Relaxed structures from a DFT study of O3 adsorbed on bare InP(110)

They can include metastable forms and reference structures, such as a clean host or a free molecule. Learned potentials proposed many of the starting structures, and made any amorphous part.

A slab (In30O3P30), relaxed in r2SCAN+rVV10 with the first 24 atoms held:
63
Lattice="12.4857 0 0 0 11.7716 0 0 0 26" pbc="T T F"
P 2.082 1.655 5
P 6.243 1.657 5.001
P 10.404 1.655 5
P 2.081 7.543 5.002
P 6.243 7.545 5.001
P 10.405 7.543 5.002
In 0 0.414 5.651
In 4.163 0.413 5.651
In 8.323 0.413 5.651
In 0 6.3 5.651
In 4.162 6.301 5.651
In 8.323 6.301 5.651
In 2.083 2.927 7.23
In 6.243 2.928 7.231
In 10.403 2.927 7.23
In 2.08 8.813 7.234
In 6.243 8.815 7.232
In 10.406 8.813 7.234
P 0 4.403 7.308
P 4.162 4.407 7.311
P 8.323 4.407 7.311
P 0 10.293 7.313
P 4.161 10.292 7.313
P 8.325 10.292 7.313
In 8.311 5.955 9.35
In 4.141 0.016 9.406
In 8.337 0 9.361
In 12.484 0.013 9.391
P 2.072 1.518 9.41
P 6.253 1.484 9.371
P 10.404 1.515 9.393
In 4.155 5.838 9.43
In 0.016 5.89 9.399
P 2.099 7.399 9.414
P 6.196 7.4 9.393
P 10.417 7.398 9.376
P 8.387 4.505 11.419
P 8.264 10.251 11.402
In 6.455 2.868 11.533
In 10.406 2.97 11.534
P 4.25 4.275 11.478
P 0.037 4.396 11.484
In 10.379 8.802 11.537
P 12.444 10.278 11.46
P 4.151 10.381 11.538
In 2.092 2.869 11.627
In 2.09 8.84 11.574
In 6.178 8.806 11.566
In 8.06 0.47 12.917
In 12.201 0.372 13.127
In 4.178 6.209 13.095
In 0.003 6.311 13.123
In 8.324 6.338 13.139
In 3.904 0.346 13.414
P 10.133 1.671 13.743
P 2.119 7.5 13.76
P 6.21 7.52 13.783
P 10.415 7.566 13.786
P 1.767 1.604 13.866
O 4.652 2.344 14.012
O 6.054 11.727 13.956
P 6.155 2.53 14.286
O 6.619 1.055 14.856

A slab (In30O3P30), relaxed in r2SCAN+rVV10 with the first 24 atoms held:
63
Lattice="12.4857 0 0 0 11.7716 0 0 0 26" pbc="T T F"
P 2.082 1.655 5
P 6.243 1.657 5.001
P 10.404 1.655 5
P 2.081 7.543 5.002
P 6.243 7.545 5.001
P 10.405 7.543 5.002
In 0 0.414 5.651
In 4.163 0.413 5.651
In 8.323 0.413 5.651
In 0 6.3 5.651
In 4.162 6.301 5.651
In 8.323 6.301 5.651
In 2.083 2.927 7.23
In 6.243 2.928 7.231
In 10.403 2.927 7.23
In 2.08 8.813 7.234
In 6.243 8.815 7.232
In 10.406 8.813 7.234
P 0 4.403 7.308
P 4.162 4.407 7.311
P 8.323 4.407 7.311
P 0 10.293 7.313
P 4.161 10.292 7.313
P 8.325 10.292 7.313
In 0.004 0.003 9.399
In 4.156 0.015 9.397
In 8.331 0.021 9.397
P 2.078 1.512 9.389
P 6.241 1.511 9.384
P 10.416 1.505 9.384
In 4.137 5.9 9.379
In 8.348 5.896 9.38
In 12.482 5.873 9.402
P 2.066 7.398 9.398
P 6.242 7.364 9.372
P 10.417 7.397 9.396
P 4.161 4.407 11.444
P 8.348 4.368 11.428
In 6.26 8.904 11.415
P 12.47 4.378 11.483
In 2.076 8.83 11.547
In 10.401 8.832 11.544
P 0 10.305 11.491
P 4.152 10.316 11.493
P 8.339 10.328 11.472
In 10.401 2.839 11.594
In 2.081 2.907 11.564
In 6.246 2.909 11.553
In 8.544 6.207 13.101
In 0.014 6.28 13.124
In 4.013 6.257 13.127
In 4.223 0.425 13.196
In 12.479 0.418 13.188
In 8.268 0.231 13.39
P 6.303 7.37 13.558
P 2.098 1.646 13.79
P 10.376 1.606 13.823
P 6.257 1.735 13.774
P 2.043 7.586 13.814
P 10.467 7.583 13.81
O 6.372 8.197 14.864
O 6.435 10.201 14.871
O 7.613 10.653 15.075

A slab (In30O3P30), relaxed in r2SCAN+rVV10 with the first 24 atoms held:
63
Lattice="12.4857 0 0 0 11.7716 0 0 0 26" pbc="T T F"
P 2.082 1.655 5
P 6.243 1.657 5.001
P 10.404 1.655 5
P 2.081 7.543 5.002
P 6.243 7.545 5.001
P 10.405 7.543 5.002
In 0 0.414 5.651
In 4.163 0.413 5.651
In 8.323 0.413 5.651
In 0 6.3 5.651
In 4.162 6.301 5.651
In 8.323 6.301 5.651
In 2.083 2.927 7.23
In 6.243 2.928 7.231
In 10.403 2.927 7.23
In 2.08 8.813 7.234
In 6.243 8.815 7.232
In 10.406 8.813 7.234
P 0 4.403 7.308
P 4.162 4.407 7.311
P 8.323 4.407 7.311
P 0 10.293 7.313
P 4.161 10.292 7.313
P 8.325 10.292 7.313
P 2.08 7.342 9.336
In 4.185 0.016 9.394
In 12.46 0.035 9.382
P 2.086 1.493 9.383
P 6.259 1.51 9.391
P 10.383 1.518 9.391
In 4.195 5.883 9.412
In 8.328 5.883 9.403
In 12.455 5.877 9.407
P 6.253 7.391 9.386
P 10.401 7.392 9.389
In 8.324 11.756 9.41
In 2.064 9.008 11.239
In 2.089 2.921 11.529
In 6.246 2.932 11.546
P 0.015 4.406 11.476
P 4.162 4.412 11.483
P 8.329 4.418 11.495
P 4.2 10.302 11.498
P 8.322 10.256 11.486
P 12.434 10.334 11.482
In 10.412 2.935 11.551
In 6.243 8.746 11.573
In 10.412 8.759 11.572
O 1.914 7.427 12.691
In 8.325 0.397 13.129
In 4.158 0.438 13.157
In 0.004 0.451 13.159
In 8.349 6.315 13.175
In 12.484 6.057 13.414
In 4.228 6.008 13.47
P 2.085 1.689 13.787
P 6.254 1.661 13.778
P 10.391 1.666 13.784
P 6.237 7.527 13.813
P 10.453 7.538 13.809
O 2.057 7.987 14.064
P 2.1 6.497 14.903
O 2.155 6.71 16.362

A slab (In30O3P30), relaxed in r2SCAN+rVV10 with the first 24 atoms held:
63
Lattice="12.4857 0 0 0 11.7716 0 0 0 26" pbc="T T F"
P 2.082 1.655 5
P 6.243 1.657 5.001
P 10.404 1.655 5
P 2.081 7.543 5.002
P 6.243 7.545 5.001
P 10.405 7.543 5.002
In 0 0.414 5.651
In 4.163 0.413 5.651
In 8.323 0.413 5.651
In 0 6.3 5.651
In 4.162 6.301 5.651
In 8.323 6.301 5.651
In 2.083 2.927 7.23
In 6.243 2.928 7.231
In 10.403 2.927 7.23
In 2.08 8.813 7.234
In 6.243 8.815 7.232
In 10.406 8.813 7.234
P 0 4.403 7.308
P 4.162 4.407 7.311
P 8.323 4.407 7.311
P 0 10.293 7.313
P 4.161 10.292 7.313
P 8.325 10.292 7.313
P 6.241 1.46 9.336
In 0.003 0.002 9.395
In 4.14 0.002 9.38
In 8.355 0.007 9.4
P 2.076 1.51 9.392
P 10.418 1.509 9.4
In 8.316 5.879 9.412
In 12.474 5.867 9.406
In 4.182 5.962 9.352
P 2.059 7.385 9.371
P 6.273 7.442 9.438
P 10.403 7.386 9.396
In 6.133 2.922 11.401
P 4.115 4.469 11.408
P 4.149 10.271 11.422
In 2.094 2.937 11.54
P 8.299 4.322 11.472
P 12.464 4.375 11.495
In 2.08 8.779 11.53
In 10.385 8.825 11.541
P 0.02 10.28 11.472
P 8.342 10.368 11.507
In 10.399 2.852 11.606
In 6.273 8.877 11.661
In 0.184 0.386 13.132
In 8.303 6.244 13.106
In 4.162 6.304 13.127
In 12.475 6.302 13.124
In 4.219 0.245 13.221
In 8.685 0.118 13.523
P 2.232 1.681 13.804
P 2.074 7.541 13.775
P 6.253 7.492 13.82
P 10.373 7.521 13.752
O 6.035 10.966 13.825
P 10.637 1.639 13.877
P 5.958 2.224 13.897
O 7.4 1.775 14.203
O 7.044 11.125 14.71

A slab (In30O3P30), relaxed in r2SCAN+rVV10 with the first 24 atoms held:
63
Lattice="12.4857 0 0 0 11.7716 0 0 0 26" pbc="T T F"
P 2.082 1.655 5
P 6.243 1.657 5.001
P 10.404 1.655 5
P 2.081 7.543 5.002
P 6.243 7.545 5.001
P 10.405 7.543 5.002
In 0 0.414 5.651
In 4.163 0.413 5.651
In 8.323 0.413 5.651
In 0 6.3 5.651
In 4.162 6.301 5.651
In 8.323 6.301 5.651
In 2.083 2.927 7.23
In 6.243 2.928 7.231
In 10.403 2.927 7.23
In 2.08 8.813 7.234
In 6.243 8.815 7.232
In 10.406 8.813 7.234
P 0 4.403 7.308
P 4.162 4.407 7.311
P 8.323 4.407 7.311
P 0 10.293 7.313
P 4.161 10.292 7.313
P 8.325 10.292 7.313
P 2.084 1.46 9.336
In 4.185 0.001 9.38
In 8.322 0.001 9.395
In 12.456 0.007 9.4
P 6.248 1.509 9.392
P 10.391 1.509 9.399
In 0.009 5.876 9.409
In 8.336 5.869 9.409
In 4.143 5.962 9.352
P 2.051 7.44 9.439
P 6.265 7.387 9.37
P 10.408 7.386 9.396
In 2.191 2.922 11.401
P 4.21 4.468 11.407
P 4.176 10.272 11.423
In 6.231 2.936 11.54
P 0.026 4.321 11.47
P 8.347 4.375 11.496
In 6.245 8.779 11.529
In 10.428 8.825 11.54
P 8.306 10.279 11.472
P 12.47 10.368 11.507
In 10.412 2.851 11.606
In 2.054 8.877 11.661
In 8.141 0.384 13.132
In 0.023 6.244 13.104
In 4.163 6.303 13.127
In 8.336 6.303 13.124
In 4.103 0.246 13.223
In 12.128 0.117 13.523
P 6.094 1.679 13.804
P 2.073 7.491 13.82
P 6.251 7.541 13.775
P 10.439 7.521 13.751
O 2.29 10.962 13.83
P 10.175 1.636 13.877
P 2.368 2.228 13.897
O 0.929 1.773 14.205
O 1.281 11.125 14.713

A slab (In30O3P30), relaxed in r2SCAN+rVV10 with the first 24 atoms held:
63
Lattice="12.4857 0 0 0 11.7716 0 0 0 26" pbc="T T F"
P 2.082 1.655 5
P 6.243 1.657 5.001
P 10.404 1.655 5
P 2.081 7.543 5.002
P 6.243 7.545 5.001
P 10.405 7.543 5.002
In 0 0.414 5.651
In 4.163 0.413 5.651
In 8.323 0.413 5.651
In 0 6.3 5.651
In 4.162 6.301 5.651
In 8.323 6.301 5.651
In 2.083 2.927 7.23
In 6.243 2.928 7.231
In 10.403 2.927 7.23
In 2.08 8.813 7.234
In 6.243 8.815 7.232
In 10.406 8.813 7.234
P 0 4.403 7.308
P 4.162 4.407 7.311
P 8.323 4.407 7.311
P 0 10.293 7.313
P 4.161 10.292 7.313
P 8.325 10.292 7.313
In 4.146 0.015 9.389
In 8.34 0.012 9.394
In 12.483 0.014 9.397
P 2.077 1.519 9.398
P 6.243 1.491 9.355
P 10.407 1.52 9.394
In 4.158 5.897 9.389
In 8.33 5.895 9.39
In 12.484 5.868 9.405
P 2.071 7.386 9.39
P 6.245 7.388 9.384
P 10.413 7.391 9.395
P 4.158 10.302 11.45
In 6.249 2.9 11.489
P 4.163 4.396 11.466
P 8.328 4.397 11.473
P 12.48 4.371 11.488
In 2.077 8.826 11.532
In 10.388 8.839 11.538
In 6.251 8.853 11.515
P 8.32 10.332 11.464
P 12.482 10.301 11.476
In 2.091 2.891 11.594
In 10.391 2.873 11.6
In 4.115 6.306 13.107
In 8.359 6.31 13.118
In 12.477 6.294 13.11
In 4.177 0.312 13.243
In 0.001 0.397 13.177
In 8.324 0.244 13.376
P 6.242 1.68 13.701
P 6.233 7.526 13.709
P 2.097 1.614 13.826
P 10.404 1.618 13.826
P 2.06 7.558 13.77
P 10.414 7.565 13.774
O 5.853 10.5 14.288
O 7.867 10.795 15.169
O 6.542 10.669 15.395

A slab (In30O3P30), relaxed in r2SCAN+rVV10 with the first 24 atoms held:
63
Lattice="12.4857 0 0 0 11.7716 0 0 0 26" pbc="T T F"
P 2.082 1.655 5
P 6.243 1.657 5.001
P 10.404 1.655 5
P 2.081 7.543 5.002
P 6.243 7.545 5.001
P 10.405 7.543 5.002
In 0 0.414 5.651
In 4.163 0.413 5.651
In 8.323 0.413 5.651
In 0 6.3 5.651
In 4.162 6.301 5.651
In 8.323 6.301 5.651
In 2.083 2.927 7.23
In 6.243 2.928 7.231
In 10.403 2.927 7.23
In 2.08 8.813 7.234
In 6.243 8.815 7.232
In 10.406 8.813 7.234
P 0 4.403 7.308
P 4.162 4.407 7.311
P 8.323 4.407 7.311
P 0 10.293 7.313
P 4.161 10.292 7.313
P 8.325 10.292 7.313
P 6.242 7.346 9.338
In 4.161 0.017 9.397
In 8.332 0.021 9.399
In 12.484 0.006 9.402
P 2.079 1.512 9.392
P 6.243 1.516 9.393
P 10.412 1.515 9.387
In 4.14 5.889 9.386
In 8.346 5.884 9.39
In 12.483 5.88 9.397
P 2.071 7.394 9.4
P 10.412 7.391 9.395
In 6.256 8.851 11.387
P 4.181 4.404 11.468
P 8.326 4.391 11.466
P 12.474 4.39 11.479
In 2.075 8.836 11.542
In 10.375 8.82 11.545
P 4.162 10.302 11.483
P 8.319 10.314 11.454
P 12.469 10.296 11.491
In 2.081 2.916 11.561
In 6.26 2.879 11.588
In 10.389 2.871 11.583
In 0.022 6.288 13.126
In 4.177 0.414 13.175
In 12.459 0.421 13.169
In 3.999 6.244 13.158
In 8.459 6.195 13.205
In 8.279 0.22 13.369
P 6.253 7.436 13.575
P 2.075 1.648 13.785
P 10.365 1.627 13.801
P 6.239 1.664 13.812
P 2.042 7.601 13.819
P 10.447 7.553 13.797
O 6.228 8.447 14.74
O 8.167 9.258 14.659
O 8.277 10.471 15.02

A slab (In30O3P30), relaxed in r2SCAN+rVV10 with the first 24 atoms held:
63
Lattice="12.4857 0 0 0 11.7716 0 0 0 26" pbc="T T F"
P 2.082 1.655 5
P 6.243 1.657 5.001
P 10.404 1.655 5
P 2.081 7.543 5.002
P 6.243 7.545 5.001
P 10.405 7.543 5.002
In 0 0.414 5.651
In 4.163 0.413 5.651
In 8.323 0.413 5.651
In 0 6.3 5.651
In 4.162 6.301 5.651
In 8.323 6.301 5.651
In 2.083 2.927 7.23
In 6.243 2.928 7.231
In 10.403 2.927 7.23
In 2.08 8.813 7.234
In 6.243 8.815 7.232
In 10.406 8.813 7.234
P 0 4.403 7.308
P 4.162 4.407 7.311
P 8.323 4.407 7.311
P 0 10.293 7.313
P 4.161 10.292 7.313
P 8.325 10.292 7.313
P 2.153 1.395 9.303
In 12.479 6.041 9.324
In 8.336 0.017 9.381
P 6.277 1.541 9.41
P 10.421 1.508 9.41
In 4.177 5.859 9.407
In 8.327 5.863 9.41
P 2.125 7.402 9.406
P 6.246 7.362 9.378
P 10.34 7.442 9.354
In 4.258 11.748 9.379
In 0.007 11.765 9.402
O 0.846 4.01 10.873
O 11.822 5.821 11.423
P 4.203 10.272 11.446
P 8.295 10.27 11.425
In 2.377 2.679 11.468
P 4.225 4.403 11.508
P 8.342 4.401 11.527
In 2.101 8.846 11.542
In 6.249 8.757 11.538
P 12.473 10.267 11.466
In 6.286 2.915 11.615
In 10.373 8.802 11.552
In 10.287 2.758 11.662
P 12.21 4.367 11.89
In 4.191 0.328 13.17
In 8.287 0.281 13.184
In 12.472 0.367 13.157
In 4.136 6.296 13.176
In 8.348 6.307 13.19
O 0.206 4.543 13.342
In 12.463 6.689 13.532
P 2.098 1.607 13.757
P 6.248 1.599 13.826
P 6.237 7.531 13.787
P 2.207 7.752 13.847
P 10.348 1.494 13.892
P 10.25 7.779 13.914

A slab (In30O3P30), relaxed in r2SCAN+rVV10 with the first 24 atoms held:
63
Lattice="12.4857 0 0 0 11.7716 0 0 0 26" pbc="T T F"
P 2.082 1.655 5
P 6.243 1.657 5.001
P 10.404 1.655 5
P 2.081 7.543 5.002
P 6.243 7.545 5.001
P 10.405 7.543 5.002
In 0 0.414 5.651
In 4.163 0.413 5.651
In 8.323 0.413 5.651
In 0 6.3 5.651
In 4.162 6.301 5.651
In 8.323 6.301 5.651
In 2.083 2.927 7.23
In 6.243 2.928 7.231
In 10.403 2.927 7.23
In 2.08 8.813 7.234
In 6.243 8.815 7.232
In 10.406 8.813 7.234
P 0 4.403 7.308
P 4.162 4.407 7.311
P 8.323 4.407 7.311
P 0 10.293 7.313
P 4.161 10.292 7.313
P 8.325 10.292 7.313
P 6.245 1.471 9.339
In 4.14 0.004 9.394
P 2.074 1.506 9.399
P 10.409 1.501 9.394
In 12.484 5.849 9.417
In 4.144 5.927 9.372
In 8.345 5.932 9.369
P 2.052 7.392 9.386
P 6.244 7.404 9.405
P 10.433 7.401 9.391
In -0.001 11.77 9.404
In 8.345 11.766 9.41
In 6.255 3.088 11.315
P 4.116 4.427 11.439
P 8.389 4.429 11.431
P 4.154 10.274 11.44
P 0 4.343 11.502
In 2.069 8.803 11.545
P 8.315 10.296 11.479
P 12.481 10.295 11.494
In 10.395 2.843 11.597
In 2.096 2.859 11.599
In 6.245 8.813 11.598
In 10.398 8.812 11.557
In 0.001 6.277 13.122
In 4.16 6.301 13.123
In 8.341 6.292 13.124
In 12.481 0.377 13.211
In 4.103 0.202 13.312
P 6.25 1.557 13.292
In 8.383 0.158 13.426
P 2.076 7.532 13.774
P 6.253 7.491 13.801
P 10.417 7.533 13.781
P 2.091 1.605 13.86
P 10.399 1.614 13.855
O 5.595 10.537 14.347
O 7.664 10.826 15.19
O 6.327 10.889 15.422
